Relaxed surfaces of SnCa2O4 (Pbca)

Miller indices refer to the conventional cell with roughly a = 5.4 Å, b = 5.7 Å, c = 11.9 Å. A slab's termination, or an adsorbate's site, needn't be the most stable one. Unless it was free, the lattice is the bulk crystal's, which may come from another functional.

A (001) slab (8 Ca, 16 O and 4 Sn atoms), relaxed in r2SCAN:
28
Lattice="5.5997 0 0 0 5.76 0 0 0 24.8158" pbc="T T F"
O 0.523 2.621 7.529
O 2.277 5.501 7.529
Ca 0.147 0.38 7.719
Ca 2.653 3.26 7.719
O 3.866 1.763 9.035
O 4.534 4.643 9.035
Sn 2.815 0.007 9.46
Sn 5.585 2.887 9.46
O 1.082 1.132 9.894
O 1.718 4.012 9.894
Ca 2.842 2.524 11.279
Ca 5.558 5.404 11.279
O 3.325 0.214 11.425
O 5.074 3.094 11.425
O 0.525 0.214 13.391
O 2.274 3.094 13.391
Ca 0.042 2.524 13.537
Ca 2.758 5.404 13.537
O 3.881 1.132 14.921
O 4.518 4.012 14.921
Sn 0.015 0.007 15.356
Sn 2.785 2.887 15.356
O 1.066 1.763 15.781
O 1.734 4.643 15.781
Ca 2.947 0.38 17.097
Ca 5.453 3.26 17.097
O 3.322 2.621 17.287
O 5.077 5.501 17.287

A (100) slab (16 Ca, 32 O and 8 Sn atoms), relaxed in r2SCAN:
56
Lattice="5.76 0 0 0 11.7477 0 0 0 25.6397" pbc="T T F"
O 4.754 5.619 7.688
O 3.886 11.492 7.688
O 5.576 1.955 8.207
O 3.064 7.828 8.207
Ca 3.125 1.756 8.392
Ca 5.515 7.63 8.392
Sn 5.578 0.03 8.695
Ca 0.26 4.064 8.662
Sn 3.062 5.904 8.695
Ca 2.62 9.938 8.662
O 2.61 3.94 8.945
O 0.27 9.814 8.945
O 1.701 0.397 9.67
O 1.179 6.271 9.67
O 4.624 0.378 10.463
O 4.016 6.252 10.463
O 5.534 3.902 10.898
O 3.106 9.776 10.898
Ca 3.216 4.05 11.33
Ca 5.424 9.924 11.33
Sn 0.036 5.853 11.425
Sn 2.844 11.727 11.425
Ca 0.34 1.808 11.475
Ca 2.54 7.681 11.475
O 2.639 1.95 11.925
O 0.241 7.823 11.925
O 1.761 5.413 12.497
O 1.119 11.287 12.497
O 4.641 5.413 13.143
O 3.999 11.287 13.143
O 5.519 1.95 13.715
O 3.121 7.823 13.715
Ca 3.22 1.808 14.165
Sn 2.916 5.853 14.215
Ca 5.42 7.681 14.165
Sn 5.724 11.727 14.215
Ca 0.336 4.05 14.31
Ca 2.544 9.924 14.31
O 2.654 3.902 14.742
O 0.226 9.776 14.742
O 1.744 0.378 15.177
O 1.136 6.252 15.177
O 4.581 0.397 15.97
O 4.059 6.271 15.97
O 5.49 3.94 16.695
O 3.15 9.814 16.695
Sn 2.698 0.03 16.945
Sn 0.182 5.904 16.945
Ca 3.14 4.064 16.978
Ca 5.5 9.938 16.978
Ca 0.245 1.756 17.248
Ca 2.635 7.63 17.248
O 2.696 1.955 17.433
O 0.184 7.828 17.433
O 1.874 5.619 17.951
O 1.006 11.492 17.951

A (110) slab (24 Ca, 48 O and 12 Sn atoms), relaxed in r2SCAN:
84
Lattice="8.0333 0 0 0 11.7477 0 0 0 26.1033" pbc="T T F"
O 2.425 3.918 7.586
O 4.256 6.342 7.844
O 6.701 7.881 7.907
Ca 5.975 10.008 7.937
O 4.633 0.34 7.967
O 7.803 11.34 7.97
Sn 2.294 5.766 8.134
Sn 6.223 5.925 8.142
Ca 1.447 9.812 8.094
Ca 6.461 1.759 8.208
Ca 2.536 1.892 8.258
O 6.004 3.944 8.367
O 0.233 5.623 8.515
O 2.031 7.764 8.509
O 0.488 1.979 9.389
O 2.256 11.342 9.521
Ca 0.057 7.558 9.845
O 4.785 9.775 9.821
Ca 4.016 7.658 9.853
Sn 4.266 0.012 9.953
Sn 0.243 0.062 9.966
O 2.658 5.41 10.124
O 3.762 1.992 10.208
Ca 0.383 4.068 10.23
Ca 4.594 4.094 10.201
O 5.901 6.308 10.158
O 0.119 9.769 10.345
O 6.282 0.458 10.405
O 6.533 3.911 11.585
O 0.297 6.282 11.749
Ca 6.172 9.943 11.717
O 2.795 7.815 11.839
Ca 2.044 9.944 11.829
O 0.691 0.404 11.96
O 3.9 11.344 11.975
Sn 2.297 5.846 12.104
Sn 6.32 5.861 12.132
Ca 2.575 1.806 12.194
Ca 6.5 1.802 12.33
O 1.777 3.894 12.338
O 4.308 5.457 12.538
O 6.13 7.854 12.593
O 4.535 1.98 13.51
O 6.357 11.331 13.565
Ca 4.165 7.676 13.774
O 0.855 9.767 13.765
Ca 0.056 7.68 13.909
Sn 0.335 11.719 13.999
Sn 4.345 11.735 13.971
O 6.765 5.47 14.128
O 1.94 6.278 14.143
O 7.87 1.941 14.264
Ca 0.588 4.07 14.274
O 2.335 0.408 14.354
Ca 4.493 4.069 14.386
O 4.132 9.784 14.518
O 4.384 6.332 15.699
O 2.512 3.895 15.758
O 4.764 0.434 15.945
O 6.904 7.866 15.895
Ca 2.249 9.942 15.873
Ca 6.071 9.968 15.903
O 8.007 11.284 15.98
Sn 2.389 5.936 16.137
Sn 6.4 5.886 16.151
Ca 2.575 1.684 16.258
Ca 6.649 1.784 16.25
O 5.88 3.901 16.282
O 0.376 5.468 16.583
O 2.144 7.853 16.715
O 0.601 1.89 17.594
O 2.399 11.497 17.588
O 4.662 9.818 17.736
Ca 0.096 7.766 17.846
Ca 4.204 7.633 17.895
Sn 4.442 0.051 17.961
Ca 1.185 3.938 18.01
Sn 0.338 11.64 17.969
O 2.863 5.466 18.133
O 6.032 6.214 18.137
O 3.965 2.007 18.196
Ca 4.691 4.134 18.166
O 6.409 0.468 18.259
O 0.207 9.792 18.517
